Relaxed point defects in KYHgTe3 (Cmcm)

Each is one defect in a periodic cell, named by the atoms that it adds and removes. Nearby atoms may have rearranged, and its site needn't be the most stable one. Unless it was free, the lattice is the bulk crystal's, which may come from another functional.

One Te vacancy (Hg8K8Te23Y8, charge +2), relaxed in r2SCAN+rVV10:
47
Lattice="-6.6617 -7.7374 0 4.4412 0 11.6971 -11.1029 7.7374 0" pbc="T T T"
Y -17.69 -0.018 0.007
Y -13.396 -0.032 0.014
Te -11.049 -2.108 0.529
Te -2.267 -2.076 0.559
Te -8.892 5.588 0.568
Te -9.016 1.18 2.823
Te -6.644 -6.531 2.934
Hg -15.543 -0.647 2.929
Te -13.309 1.163 2.911
Te -4.319 1.204 2.859
K -6.689 3.933 2.898
K -8.911 -3.75 3.029
K -4.342 -3.813 3.038
Hg -11.185 -0.751 2.958
Hg -2.126 -0.694 2.963
K -11.108 3.992 2.957
Hg -6.67 -0.069 3.475
Te -6.637 -2.176 5.217
Te -11.161 -2.193 5.317
Te -2.177 -2.135 5.337
Te -8.891 5.611 5.29
Y -13.346 -0.032 5.85
Y -8.971 -0.121 5.927
Y -4.352 -0.066 5.935
Y 0.034 -0.003 5.852
Te -11.087 2.047 6.349
Te -6.669 1.995 6.313
Te -4.433 -5.622 6.385
Te -2.213 2.099 6.401
K -2.148 -3.954 8.586
K -8.921 3.792 8.575
Hg -6.706 0.571 8.702
Hg 2.292 0.666 8.745
K -4.464 3.724 8.715
K -6.676 -3.994 8.769
Te -8.925 -1.25 8.794
Hg -11.121 0.651 8.759
Hg -2.212 0.655 8.766
Te -6.656 6.531 8.79
Te -4.432 -1.221 8.853
Te 0.034 -1.148 8.862
Te -6.836 2.201 11.002
Te -4.258 -5.482 11.089
Te -11.096 2.115 11.127
Te -2.227 1.899 11.254
Y -4.762 0.223 11.589
Y 0.33 0.248 11.609

One Te vacancy (Hg8K8Te23Y8, charge -2), loosely relaxed in r2SCAN+rVV10:
47
Lattice="-6.6617 -7.7374 0 4.4412 0 11.6971 -11.1029 7.7374 0" pbc="T T T"
Y -13.368 -0.103 0.067
Y -4.372 -0.01 0.071
Y -11.044 7.619 0.138
Te -8.808 5.515 0.492
Te -11.067 -2.155 0.577
Te -6.649 -2.122 0.553
Te -2.214 -1.962 0.779
K -8.89 -3.78 2.917
K -4.403 -3.757 2.895
Hg -11.194 -0.647 2.943
Hg -6.68 -0.607 2.91
Hg -1.431 0.59 2.917
Te -8.951 1.171 2.918
Te -4.553 1.25 2.906
K -11.156 3.952 2.917
K -6.728 4.003 2.936
Te -13.453 1.058 2.952
Hg -9.612 7.214 2.958
Te -2.214 -1.978 5.044
Te -11.056 -2.156 5.304
Te -6.654 -2.133 5.265
Te -8.792 5.495 5.404
Y -4.383 -0.013 5.738
Y 0.049 -0.165 5.771
Y -13.352 -0.122 5.835
Y -8.863 -0.023 5.851
Te -4.468 -5.687 6.286
Te -11.105 2.028 6.43
Te -6.633 2.074 6.407
Te -2.143 2.057 6.385
K -2.235 -3.957 8.557
Te -4.469 -1.239 8.739
Hg 2.187 0.639 8.711
K -6.666 -4.038 8.779
Te -8.902 -1.23 8.771
Te -0.017 -1.211 8.763
Hg -11.131 0.627 8.845
Hg -6.697 0.602 8.759
Hg -2.26 0.598 8.76
K -8.896 3.792 8.82
K -4.467 3.75 8.86
Te -6.683 6.549 8.856
Te -4.361 -5.658 11.095
Te -2.22 2.049 11.137
Te -6.694 2.026 11.157
Te -11.113 2.081 11.237
Y -4.447 -0.041 11.68

One Te vacancy (Hg8K8Te23Y8, charge -1, atomic moments summing to 0.6 μB), relaxed in r2SCAN+rVV10:
47
Lattice="-6.6617 -7.7374 0 4.4412 0 11.6971 -11.1029 7.7374 0" pbc="T T T"
Y -13.372 -0.062 0.032
Y -8.891 -0.021 0.012
Y -4.391 -0.012 0.085
Te -11.086 -2.125 0.572
Te -6.658 -2.106 0.585
Te -8.865 5.597 0.605
Te -2.222 -2.029 0.709
K -8.845 -3.828 2.919
K -4.399 -3.725 2.919
Hg -11.188 -0.611 2.927
Hg -6.632 -0.572 2.933
Hg -1.455 0.072 2.928
Te -13.456 1.131 2.912
Te -8.918 1.194 2.929
Te -4.394 1.199 2.94
K -11.162 3.948 2.922
K -6.67 3.964 2.923
Hg -9.587 7.399 2.932
Te -2.227 -2.05 5.148
Te -8.863 5.594 5.243
Te -11.08 -2.136 5.273
Te -6.661 -2.121 5.276
Y -13.352 -0.065 5.772
Y -8.874 -0.021 5.849
Y -4.398 -0.029 5.811
Y 0.001 -0.154 5.903
Te -4.49 -5.683 6.327
Te -11.106 2.054 6.393
Te -6.639 2.08 6.413
Te -2.157 2.067 6.397
K -2.238 -3.955 8.56
Hg 2.216 0.639 8.74
Te -6.686 6.503 8.743
K -6.656 -4 8.789
Te -8.908 -1.223 8.773
Te -4.451 -1.211 8.781
Te 0.003 -1.222 8.819
Hg -11.141 0.624 8.783
Hg -6.692 0.615 8.777
Hg -2.22 0.615 8.784
K -8.905 3.751 8.819
K -4.452 3.736 8.862
Te -4.37 -5.658 11.128
Te -11.166 2.069 11.178
Te -6.69 2.051 11.167
Te -2.211 2.067 11.16
Y -6.65 7.593 11.644

One Y vacancy (Hg8K8Te24Y7, charge -3), relaxed in r2SCAN+rVV10:
47
Lattice="-6.6617 -7.7374 0 4.4412 0 11.6971 -11.1029 7.7374 0" pbc="T T T"
Y -13.39 0 0.003
Y -8.882 0 0.001
Te -2.45 -2.252 0.601
Te -11.053 -2.093 0.555
Te -6.698 -2.072 0.571
Te -8.657 5.486 0.594
Hg -15.727 -0.568 2.71
Hg -2.053 -0.593 2.724
K -8.877 -3.773 2.824
K -11.123 4.052 2.764
Hg -11.131 -0.608 2.907
Hg -6.655 -0.588 2.92
Te -13.329 1.204 2.915
Te -8.891 1.229 2.94
K -4.463 -3.785 3.021
Te -4.431 1.205 2.955
K -6.626 3.982 2.993
Te -6.674 -6.442 3.07
Te -2.213 -2.063 5.244
Te -8.913 5.668 5.192
Te -11.067 -2.11 5.259
Te -6.691 -2.089 5.284
Y -4.411 -0.025 5.828
Y 0.021 0.012 5.843
Y -13.345 -0.01 5.855
Y -8.913 0.027 5.871
Te -6.632 2.09 6.415
Te -2.257 2.111 6.441
Te -4.412 -5.666 6.505
Te -11.113 2.064 6.456
Te -6.651 6.442 8.626
K -6.697 -3.982 8.709
Te -8.893 -1.205 8.743
K -8.862 3.786 8.678
Te -4.433 -1.229 8.759
Te 0.006 -1.203 8.782
Hg -6.668 0.588 8.779
Hg -2.193 0.608 8.792
K -2.201 -4.051 8.934
K -4.447 3.774 8.879
Hg -11.274 0.591 8.977
Hg 2.403 0.569 8.99
Te -4.665 -5.486 11.107
Te -6.624 2.072 11.128
Te -2.27 2.092 11.145
Te -10.872 2.252 11.097
Y 0.069 0 11.695

One Y vacancy (Hg8K8Te24Y7, charge -2, atomic moments summing to 0.6 μB), relaxed in r2SCAN+rVV10:
47
Lattice="-6.6617 -7.7374 0 4.4412 0 11.6971 -11.1029 7.7374 0" pbc="T T T"
Y -13.361 -0.009 0.005
Y -8.883 0 0.001
Te -2.437 -2.241 0.575
Te -11.054 -2.119 0.558
Te -6.686 -2.095 0.576
Te -8.656 5.484 0.583
Hg -15.694 -0.584 2.72
Hg -2.096 -0.612 2.741
K -11.117 4.055 2.796
K -8.872 -3.785 2.872
Hg -11.123 -0.626 2.911
Hg -6.661 -0.604 2.928
Te -13.318 1.191 2.911
Te -8.892 1.22 2.928
Te -6.678 -6.481 3.025
K -4.456 -3.798 3.041
Te -4.44 1.198 2.952
K -6.632 3.977 3.007
Te -8.91 5.667 5.206
Te -11.07 -2.114 5.267
Te -6.686 -2.096 5.29
Te -2.213 -2.071 5.253
Y -4.413 -0.024 5.832
Y 0.018 0.018 5.831
Y -13.341 -0.016 5.866
Y -8.91 0.025 5.866
Te -11.111 2.072 6.448
Te -6.637 2.097 6.411
Te -2.254 2.115 6.432
Te -4.414 -5.664 6.493
K -6.692 -3.977 8.694
Te -8.884 -1.198 8.747
K -8.868 3.798 8.659
Te -6.648 6.481 8.672
Te -4.431 -1.219 8.771
Te -0.006 -1.191 8.787
Hg -6.663 0.603 8.771
Hg -2.201 0.626 8.788
K -4.452 3.786 8.828
K -2.207 -4.055 8.903
Hg -11.229 0.611 8.959
Hg 2.37 0.584 8.979
Te -4.666 -5.485 11.118
Te -6.637 2.095 11.122
Te -2.27 2.118 11.141
Te -10.886 2.242 11.123
Y 0.037 0.008 11.693

One Hg vacancy (Hg7K8Te24Y8, charge -2), relaxed in r2SCAN+rVV10:
47
Lattice="-6.6617 -7.7374 0 4.4412 0 11.6971 -11.1029 7.7374 0" pbc="T T T"
Y -0.03 0.002 0.016
Y -4.53 -0.062 0.098
Y -8.789 -0.046 0.068
Te -11.118 -2.086 0.585
Te -6.675 -2.081 0.602
Te -2.19 -2.108 0.592
Te -8.881 5.639 0.56
Te -6.636 -6.523 2.927
K -8.868 -3.725 2.922
K -4.529 -3.599 2.927
Hg -15.551 -0.638 2.932
Hg -11.038 -0.512 2.917
Hg -2.278 -0.544 2.941
Te -8.757 1.131 2.918
Te -4.524 1.136 2.924
Te -13.36 1.232 2.927
K -11.038 3.884 2.928
K -6.634 3.957 2.915
Te -11.13 -2.091 5.262
Te -6.687 -2.098 5.26
Te -2.185 -2.126 5.264
Te -8.865 5.631 5.298
Y -8.803 -0.05 5.748
Y -4.525 -0.084 5.76
Y -13.296 0.015 5.843
Y -0.009 -0.012 5.857
Te -4.415 -5.637 6.392
Te -11.079 2.099 6.419
Te -6.66 2.116 6.414
Te -2.248 2.053 6.361
K -6.671 -3.91 8.548
K -4.427 3.717 8.739
Te -8.913 -1.196 8.792
Te -4.44 -1.183 8.77
Te 0.03 -1.208 8.762
Hg -11.119 0.643 8.783
Hg -6.669 0.609 8.758
Hg -2.195 0.619 8.751
Hg 2.232 0.648 8.768
K -8.877 3.732 8.795
Te -6.659 6.523 8.777
K -2.239 -3.905 9.001
Te -4.491 -5.672 11.15
Te -6.643 2.08 11.137
Te -2.197 2.128 11.088
Te -11.103 2.087 11.168
Y -8.861 -0.003 11.696

One interstitial Te atom (Hg8K8Te25Y8, charge -2), loosely relaxed in r2SCAN+rVV10:
49
Lattice="-6.6617 -7.7374 0 4.4412 0 11.6971 -11.1029 7.7374 0" pbc="T T T"
Te -10.726 -2.187 0.337
Te -2.421 -2.019 0.439
Y -12.903 0.133 0.388
Te -6.558 -2.012 0.51
Te -10.305 5.259 0.776
Te -7.477 5.214 0.971
Te -6.609 -6.439 2.826
Hg -15.393 -0.632 2.827
Hg -2.043 -0.59 2.835
K -4.516 -3.397 2.899
Hg -6.639 -0.501 2.913
Te -4.346 1.239 2.869
Te -13.649 1.723 2.931
K -8.835 -3.614 2.974
Hg -11.685 -0.983 2.972
Te -8.991 1.023 2.954
K -11.046 3.728 3.605
K -6.622 3.612 3.759
Te -6.549 -2.049 5.278
Te -2.158 -1.977 5.262
Te -8.83 5.772 5.316
Y -13.13 0.049 5.532
Te -10.933 -2.213 5.587
Y 0.084 0.142 5.744
Y -4.37 0.083 5.839
Y -8.836 -0.077 5.911
Te -4.315 -5.557 6.31
Te -2.146 2.195 6.349
Te -10.988 2.079 6.52
Te -6.628 1.987 6.662
Te -6.727 6.625 8.63
Hg -4.421 -6.952 8.679
K -6.589 -3.886 8.658
Te -4.273 -1.229 8.683
Te 0.076 -1.122 8.679
Hg -2.147 0.674 8.692
K -2.077 -3.986 8.78
Te -8.858 -1.285 8.831
Hg -11.066 0.496 8.845
K -4.449 3.847 8.769
K -8.84 3.728 8.881
Hg -6.623 0.366 9.039
Te -2.196 2.19 11.021
Te -4.461 -5.484 11.066
Te -6.478 2.197 11.108
Te -10.956 1.917 11.2
Y -2.345 -7.578 11.543
Y -0.013 0.16 11.589
Y -4.343 0.035 11.686

One interstitial Te atom (Hg8K8Te25Y8, charge -1, atomic moments summing to 0.6 μB), relaxed in r2SCAN+rVV10:
49
Lattice="-6.6617 -7.7374 0 4.4412 0 11.6971 -11.1029 7.7374 0" pbc="T T T"
Y -13.006 0.064 0.082
Te -10.742 -2.163 0.369
Te -6.558 -2.022 0.529
Te -2.42 -2.021 0.464
Te -10.299 5.223 0.75
Te -7.471 5.206 1.007
Te -6.573 -6.464 2.862
K -4.435 -3.577 2.921
Hg -11.495 -0.865 2.865
Hg -15.435 -0.693 2.871
Hg -2.061 -0.604 2.865
Hg -6.621 -0.525 2.909
Te -8.955 1.075 2.922
Te -4.341 1.242 2.89
Te -13.406 1.459 2.914
K -8.815 -3.658 2.951
K -11.04 3.765 3.629
K -6.611 3.631 3.752
Te -6.571 -2.053 5.269
Te -2.172 -1.989 5.289
Te -11.023 -2.081 5.427
Te -8.843 5.767 5.39
Y -13.232 0.094 5.727
Y -4.381 0.071 5.838
Y 0.058 0.134 5.788
Y -8.822 -0.014 5.856
Te -4.351 -5.516 6.325
Te -2.177 2.204 6.348
Te -11.004 2.092 6.549
Te -6.628 2.018 6.635
Hg -4.412 -6.95 8.694
K -6.603 -3.901 8.653
Te -4.28 -1.238 8.695
Te 0.071 -1.097 8.704
Hg -2.163 0.69 8.702
Te -6.711 6.631 8.693
K -2.083 -3.966 8.813
Te -8.874 -1.295 8.776
K -4.464 3.838 8.762
Hg -11.055 0.523 8.875
K -8.847 3.763 8.87
Hg -6.607 0.383 8.954
Te -2.205 2.21 11.027
Te -4.464 -5.479 11.079
Te -6.512 2.164 11.075
Te -10.996 1.979 11.222
Y -2.353 -7.574 11.615
Y -4.332 0.056 11.65
Y -0.022 0.167 11.621

One interstitial K atom (Hg8K9Te24Y8, charge +1), relaxed in r2SCAN+rVV10:
49
Lattice="-6.6617 -7.7374 0 4.4412 0 11.6971 -11.1029 7.7374 0" pbc="T T T"
Te -9.078 5.814 0.432
Te -6.684 -2.164 0.54
Te -2.231 -2.083 0.497
Te -11.119 -2.048 0.57
K -6.9 3.653 1.383
Te -4.525 1.201 2.831
Te -6.69 -6.495 2.853
K -8.934 -3.76 2.904
K -4.463 -3.747 2.864
Hg -6.715 -0.667 2.881
Hg -15.537 -0.61 2.875
Hg -2.23 -0.595 2.852
Te -13.347 1.248 2.909
Te -8.899 1.204 2.923
K -11.109 4.021 2.878
Hg -11.207 -0.649 2.968
K -6.57 3.685 4.296
Te -6.739 -2.134 5.245
Te -2.236 -2.129 5.179
Te -8.939 5.734 5.274
Te -11.045 -1.978 5.405
Y -0.054 0.056 5.75
Y -4.48 -0.113 5.763
Y -13.345 0.124 5.844
Y -8.859 0.052 5.888
Te -4.495 -5.567 6.337
Te -2.334 2.081 6.272
Te -11.064 2.189 6.372
Te -6.606 1.884 6.79
Hg -2.305 0.243 8.349
K -6.808 -4.039 8.567
K -2.228 -4.019 8.735
Te -4.511 -1.449 8.742
Te 0.044 -1.291 8.66
Hg -11.119 0.716 8.735
Hg 2.131 0.697 8.701
Te -6.713 6.643 8.722
Te -8.999 -1.234 8.802
K -8.847 3.747 8.837
K -4.506 3.753 8.811
Hg -6.672 0.317 9.095
Te -2.254 1.805 10.658
Te -4.608 -5.568 11.069
Te -11.144 2.185 11.104
Te -6.644 2.094 11.212
Y -2.356 -7.579 11.612
Y -0.027 -0.087 11.592
Y -4.431 -0.073 11.67
Y -8.958 0.085 11.695

One interstitial Y atom (Hg8K8Te24Y9, charge +3), loosely relaxed in r2SCAN+rVV10:
49
Lattice="-6.6617 -7.7374 0 4.4412 0 11.6971 -11.1029 7.7374 0" pbc="T T T"
Y -6.796 -7.553 0.033
Y -4.31 -0.192 0.064
Y -13.329 0.45 0.157
Te -2.086 -2.159 0.607
Te -6.685 -2.146 0.552
Te -11.098 -2.001 0.787
Te -8.944 5.859 0.771
K -4.47 -3.731 2.941
Hg -6.661 -0.703 2.917
Te -4.449 1.13 2.903
Te -8.85 1.181 2.883
Te -6.673 -6.536 2.972
K -8.876 -3.822 2.968
Hg -2.21 -0.683 2.974
Te -13.309 1.353 3.052
K -11.03 4.014 3.066
Hg -15.488 -0.444 3.241
Hg -11.16 -0.432 3.18
K -6.643 3.868 3.371
Te -11.071 -2.15 5.338
Te -6.695 -2.171 5.288
Te -2.217 -2.164 5.326
Te -8.863 5.586 5.397
Y -4.46 -0.094 5.793
Y -8.867 -0.048 5.764
Y -0.003 -0.057 5.88
Y -13.291 -0.06 6.024
Te -2.257 2.054 6.34
Te -4.386 -5.711 6.382
Te -11.047 2.044 6.442
Te -6.707 1.992 6.395
K -6.562 -4.057 8.333
K -4.606 3.741 8.335
Hg -2.234 0.377 8.51
K -2.236 -3.974 8.7
K -8.879 3.741 8.749
Te -4.495 -1.288 8.819
Te 0.038 -1.259 8.814
Hg -11.202 0.695 8.842
Hg -6.551 0.653 8.81
Hg 2.207 0.651 8.792
Te -8.89 -1.185 8.858
Te -6.665 6.54 8.915
Te -2.127 1.817 11.01
Te -4.568 -5.574 11.134
Y -8.944 -3.05 11.111
Te -6.526 2.196 11.122
Te -11.166 2.246 11.155
Y -4.412 -0.051 11.684

One interstitial Y atom (Hg8K8Te24Y9, charge +2, atomic moments summing to 0.7 μB), loosely relaxed in r2SCAN+rVV10:
49
Lattice="-6.6617 -7.7374 0 4.4412 0 11.6971 -11.1029 7.7374 0" pbc="T T T"
Y -6.762 -7.586 0.043
Y -8.892 -0.039 0.022
Y -4.32 -0.153 0.056
Y -13.32 0.282 0.256
Te -2.122 -2.154 0.608
Te -6.67 -2.127 0.552
Te -11.022 -2.126 0.733
Te -9.022 5.76 0.769
K -4.481 -3.727 2.916
Hg -6.643 -0.682 2.918
Te -8.826 1.204 2.899
Te -4.439 1.154 2.914
Te -6.691 -6.536 2.976
K -8.846 -3.805 2.971
Hg -2.222 -0.676 2.976
Hg -11.162 -0.452 3.027
Hg -15.477 -0.46 3.147
Te -13.317 1.376 3.113
K -11.057 4.002 3.083
K -6.642 3.898 3.344
Te -6.686 -2.157 5.284
Te -2.223 -2.151 5.337
Te -11.077 -2.109 5.287
Te -8.865 5.62 5.374
Y -4.46 -0.081 5.811
Y -8.879 -0.035 5.758
Y 0.004 -0.041 5.869
Y -13.285 -0.035 5.99
Te -4.391 -5.69 6.392
Te -6.706 1.998 6.405
Te -2.251 2.065 6.353
Te -11.045 2.063 6.469
K -4.615 3.757 8.327
K -6.55 -4.057 8.38
Hg -2.234 0.391 8.536
K -2.219 -3.98 8.757
Te -4.494 -1.271 8.826
Te 0.041 -1.252 8.808
Te -8.886 -1.188 8.757
Hg 2.216 0.643 8.792
Hg -6.577 0.66 8.841
K -8.88 3.731 8.791
Hg -11.179 0.681 8.864
Te -6.664 6.539 8.896
Te -2.158 1.837 11.022
Te -4.533 -5.58 11.139
Y -8.953 -2.988 11.061
Te -11.138 2.195 11.192
Te -6.572 2.176 11.16

One interstitial Hg atom (Hg9K8Te24Y8, charge +2), relaxed in r2SCAN+rVV10:
49
Lattice="-6.6617 -7.7374 0 4.4412 0 11.6971 -11.1029 7.7374 0" pbc="T T T"
Y -4.381 -0.12 0.033
Y -13.24 -0.019 0.056
Te -6.643 -2.173 0.548
Te -11.102 -2.167 0.579
Te -2.196 -2.185 0.602
Hg -8.825 3.066 0.636
Te -8.918 5.795 0.622
Te -6.676 -6.564 2.915
Hg -11.136 -0.627 2.904
Hg -6.593 -0.632 2.873
Te -13.314 1.198 2.929
Te -8.865 1.204 2.881
Te -4.418 1.212 2.867
K -8.843 -3.754 2.96
K -4.455 -3.786 2.99
Hg -2.227 -0.669 2.953
Hg -15.553 -0.587 3.108
K -11.177 3.993 3.219
K -6.554 4.005 3.211
Te -2.257 -2.078 5.345
Te -11.045 -2.037 5.304
Te -6.692 -2.04 5.264
Te -8.872 5.618 5.385
Y -4.453 0.036 5.775
Y -13.309 0.014 5.901
Y -0.002 0.016 5.858
Y -8.875 0.031 5.974
Te -2.221 2.139 6.329
Te -4.425 -5.624 6.377
Te -11.091 2.115 6.444
Te -6.668 2.146 6.393
K -4.418 3.831 8.535
K -6.664 -3.984 8.611
Hg -2.294 0.579 8.603
Te -4.443 -1.267 8.739
Hg -6.571 0.579 8.674
Hg 2.218 0.65 8.741
K -2.191 -4.015 8.803
Te -8.845 -1.182 8.822
Te -0.032 -1.165 8.788
Hg -11.116 0.624 8.8
K -8.953 3.794 8.756
Te -6.682 6.531 8.804
Te -6.737 2.131 11.024
Te -2.111 2.056 11.002
Te -4.536 -5.615 11.119
Te -11.092 2.001 11.208
Y -4.399 -0.181 11.635
Y 4.284 0.069 11.67

One interstitial Hg atom (Hg9K8Te24Y8, charge +1, atomic moments summing to 0.7 μB), relaxed in r2SCAN+rVV10:
49
Lattice="-6.6617 -7.7374 0 4.4412 0 11.6971 -11.1029 7.7374 0" pbc="T T T"
Y -4.386 -0.105 0.007
Y -13.262 0.042 0.021
Y -8.851 0.004 0.027
Te -2.17 -2.156 0.591
Te -11.089 -2.093 0.561
Te -6.673 -2.119 0.551
Hg -8.818 3.085 0.644
Te -8.916 5.887 0.604
Te -6.691 -6.522 2.926
K -4.447 -3.772 2.937
K -8.877 -3.744 2.936
Hg -11.147 -0.67 2.941
Hg -6.601 -0.675 2.927
Hg -2.22 -0.66 2.946
Te -13.292 1.224 2.946
Te -4.43 1.186 2.891
Te -8.871 1.117 3.034
Hg -15.547 -0.532 3.081
K -6.578 3.986 3.128
K -11.139 3.993 3.153
Te -11.097 -2.11 5.331
Te -6.656 -2.124 5.306
Te -2.239 -2.101 5.33
Te -8.875 5.622 5.339
Y -4.452 -0.001 5.819
Y -13.309 0.001 5.892
Y -0.004 0.005 5.85
Y -8.883 -0.051 5.954
Te -2.225 2.113 6.338
Te -4.428 -5.643 6.389
Te -11.086 2.084 6.437
Te -6.677 2.097 6.376
K -6.633 -3.962 8.606
Hg -2.231 0.567 8.633
K -4.447 3.757 8.573
Hg -6.662 0.543 8.674
K -8.936 3.777 8.706
K -2.212 -4 8.791
Te -8.9 -1.252 8.839
Te -4.439 -1.209 8.807
Te 0.005 -1.222 8.762
Hg -11.105 0.614 8.806
Hg 2.214 0.634 8.76
Te -6.676 6.53 8.808
Te -2.001 2.078 10.977
Te -6.792 2.152 10.966
Te -4.508 -5.6 11.115
Te -11.111 2.088 11.161
Y -2.341 -7.641 11.673

Te in place of one K atom (Hg8K7Te25Y8, charge +1), relaxed in r2SCAN+rVV10:
48
Lattice="-6.6617 -7.7374 0 4.4412 0 11.6971 -11.1029 7.7374 0" pbc="T T T"
Y -6.832 -7.589 0.018
Y -4.446 -0.03 0.04
Te -6.733 -2.061 0.601
Te -2.188 -2.088 0.593
Te -8.751 5.394 0.629
Te -11.202 -2.318 0.675
Te -6.646 4.429 2.237
Te -6.704 -6.55 2.934
K -4.437 -3.807 2.933
Hg -10.856 -0.507 2.902
Te -13.31 1.086 2.896
Te -4.464 1.278 2.943
Te -8.77 1.368 2.912
Hg -15.634 -0.619 2.976
Hg -6.637 -0.576 2.964
Hg -2.345 -0.606 2.968
K -11.175 3.945 3.028
K -8.837 -3.784 3.059
Te -11.037 -2.091 5.224
Te -6.645 -2.091 5.298
Te -2.269 -2.121 5.311
Te -8.896 5.571 5.294
Y -13.301 -0.109 5.837
Y -0.004 -0.082 5.896
Y -8.858 0.017 5.858
Y -4.451 0.012 5.874
Te -4.408 -5.726 6.38
Te -2.195 2.047 6.418
Te -11.127 2.06 6.4
Te -6.656 2.139 6.373
K -6.644 -3.99 8.605
K -2.236 -3.982 8.706
Hg -6.668 0.676 8.716
K -4.415 3.732 8.662
Te -8.856 -1.217 8.785
Te 0.012 -1.246 8.809
Hg -11.099 0.583 8.754
Hg -2.217 0.58 8.799
Hg 2.246 0.575 8.758
K -8.904 3.717 8.756
Te -4.49 -1.202 8.901
Te -6.642 6.471 8.899
Te -4.512 -5.596 11.096
Te -2.133 2.156 11.084
Te -11.122 2.029 11.159
Te -6.669 2.053 11.156
Y -8.881 0.002 11.675
Y -4.269 0.206 11.692

Te in place of one K atom (Hg8K7Te25Y8, charge -1), loosely relaxed in r2SCAN+rVV10:
48
Lattice="-6.6617 -7.7374 0 4.4412 0 11.6971 -11.1029 7.7374 0" pbc="T T T"
Y -6.667 -7.635 0.02
Te -6.612 -2.158 0.512
Te -11.068 -2.075 0.513
Te -2.15 -2.077 0.524
Te -8.881 5.823 0.464
Te -6.683 -6.499 2.934
K -4.393 -3.764 2.907
Hg -11.674 -1.061 2.944
Hg -6.549 -0.78 2.926
Hg -15.562 -0.633 2.934
Hg -2.335 -0.609 2.916
Te -8.901 0.974 2.899
Te -13.29 1.247 2.922
Te -4.466 1.217 2.918
Te -7.327 3.233 2.864
K -10.912 4.004 2.862
K -8.933 -3.741 2.972
Te -6.612 -2.155 5.341
Te -2.137 -2.124 5.273
Te -11.057 -2.071 5.375
Te -8.866 5.759 5.366
Y -4.383 -0.015 5.788
Y 0.005 0.049 5.851
Y -13.301 0.064 5.882
Y -8.794 -0.013 5.965
Te -6.652 2.152 6.181
Te -4.402 -5.569 6.417
Te -11.018 2.131 6.384
Te -2.226 2.088 6.489
Hg -6.565 0.746 8.587
K -2.174 -3.942 8.727
Te -4.413 -1.227 8.713
Te 0.045 -1.168 8.745
K -8.819 3.791 8.719
K -6.672 -3.989 8.824
Te -8.827 -1.172 8.806
Hg -11.051 0.665 8.759
Hg 2.243 0.662 8.767
K -4.402 3.772 8.78
Te -6.619 6.59 8.781
Hg -2.172 0.734 9.002
Te -4.471 -5.582 11.126
Te -6.583 2.098 11.073
Te -11.07 2.184 11.096
Te -2.261 2.164 11.434
Y -4.367 -0.041 11.518
Y 0.005 0.001 11.69
Y -8.85 0.087 11.69

Te in place of one K atom (Hg8K7Te25Y8, charge -3), loosely relaxed in r2SCAN+rVV10:
48
Lattice="-6.6617 -7.7374 0 4.4412 0 11.6971 -11.1029 7.7374 0" pbc="T T T"
Y -8.906 0.03 0.029
Y -0.013 -0.021 0.04
Y -4.397 -0.002 0.163
Te -11.104 -2.074 0.418
Te -2.161 -2.18 0.479
Te -8.892 5.698 0.501
Te -6.665 -2.103 0.594
Te -6.771 -6.681 2.95
K -4.429 -3.934 2.917
Hg -10.655 -0.721 2.905
Hg -2.743 -0.732 2.934
Hg -15.475 -0.633 2.925
Hg -6.67 -0.603 2.932
Te -13.185 1.107 2.886
Te -8.758 1.426 2.889
Te -4.616 1.471 2.946
Te -6.624 3.608 2.874
K -11.053 4.066 2.894
K -8.921 -3.769 2.971
Te -6.651 -2.103 5.265
Te -8.906 5.672 5.34
Te -2.165 -2.196 5.364
Te -11.11 -2.099 5.396
Y -8.915 0.024 5.701
Y -13.304 -0.032 5.785
Y -4.384 0.002 5.761
Y -0.029 -0.042 5.883
Te -6.66 2.176 6.19
Te -4.442 -5.65 6.419
Te -11.111 2.124 6.384
Te -2.197 2.071 6.487
Hg -6.636 0.723 8.551
K -2.234 -3.944 8.703
Te -8.852 -1.192 8.719
Te -4.454 -1.18 8.74
Hg -11.075 0.591 8.724
K -8.88 3.768 8.714
K -4.43 3.756 8.704
Te -0.007 -1.172 8.836
Hg 2.22 0.613 8.796
Te -6.659 6.538 8.763
K -6.681 -3.991 8.933
Hg -2.254 0.723 9.028
Te -6.651 2.102 11.047
Te -11.114 2.093 11.093
Te -4.426 -5.629 11.164
Te -2.2 2.192 11.397
Y -8.843 -0.019 11.651

Te in place of one K atom (Hg8K7Te25Y8, charge -2, atomic moments summing to 0.6 μB), relaxed in r2SCAN+rVV10:
48
Lattice="-6.6617 -7.7374 0 4.4412 0 11.6971 -11.1029 7.7374 0" pbc="T T T"
Y -6.7 -7.666 0.013
Te -8.93 5.783 0.447
Te -2.203 -2.086 0.501
Te -11.08 -2.03 0.511
Te -6.666 -2.118 0.556
Te -6.834 3.516 2.74
K -10.974 4.033 2.82
Te -6.691 -6.571 2.937
K -4.421 -3.797 2.894
Hg -15.482 -0.656 2.909
Hg -6.657 -0.669 2.937
Hg -2.39 -0.672 2.94
Te -13.262 1.207 2.908
Te -8.863 1.214 2.929
Te -4.453 1.218 2.949
K -8.969 -3.769 2.976
Hg -11.055 -0.712 2.958
Te -6.653 -2.151 5.293
Te -2.158 -2.205 5.302
Te -8.889 5.663 5.314
Te -11.109 -2.12 5.366
Y -13.318 -0.017 5.824
Y -8.877 -0.02 5.828
Y -4.381 -0.047 5.814
Y -0.016 -0.03 5.858
Te -6.641 2.118 6.228
Te -4.435 -5.641 6.401
Te -11.086 2.102 6.377
Te -2.207 2.017 6.533
Hg -6.608 0.689 8.597
K -2.22 -3.948 8.713
Te -4.459 -1.23 8.741
Hg -11.08 0.628 8.747
K -4.397 3.743 8.748
K -8.845 3.754 8.677
Te -8.851 -1.176 8.773
Te 0.033 -1.219 8.753
Hg 2.217 0.62 8.769
Te -6.647 6.553 8.767
K -6.706 -3.996 8.856
Hg -2.194 0.733 9.154
Te -6.625 2.117 11.041
Te -4.483 -5.591 11.117
Te -11.099 2.158 11.087
Y -4.375 0.042 11.599
Te -2.222 2.294 11.614
Y -8.856 0.04 11.685
Y -0.05 0.028 11.684
